Relaxed crystal structures

Sm3Au3Sb4 (I-43d), relaxed in r2SCAN+rVV10:
{"group": "I-43d", "cell": {"a": 9.959}, "sites": [["Sm", "12a", 0.375, 0, 0.25], ["Au", "12b", 0.875, 0, 0.25], ["Sb", "16c", 0.0864, 0.0864, 0.0864]]}

Sm3Au3Sb4 (I-43d), relaxed in r2SCANh:
{"group": "I-43d", "cell": {"a": 9.982}, "sites": [["Sm", "12a", 0.375, 0, 0.25], ["Au", "12b", 0.875, 0, 0.25], ["Sb", "16c", 0.0853, 0.0853, 0.0853]]}

Na2AuAs (Cmcm), relaxed in r2SCAN+rVV10:
{"group": "Cmcm", "cell": {"a": 8.699, "b": 7.083, "c": 5.666}, "sites": [["Na", "8g", 0.1791, 0.3466, 0.25], ["Au", "4a", 0, 0, 0], ["As", "4c", 0, 0.7074, 0.25]]}

CuAuTe4 (P2/c), relaxed in r2SCAN+rVV10:
{"group": "P2/c", "cell": {"a": 8.765, "b": 4.481, "c": 10.125, "beta": 125.95}, "sites": [["Cu", "2e", 0, 0.0536, 0.25], ["Au", "2b", 0.5, 0.5, 0], ["Te", "4g", 0.1889, 0.4406, 0.4906], ["Te", "4g", 0.2932, 0.0814, 0.7622]]}
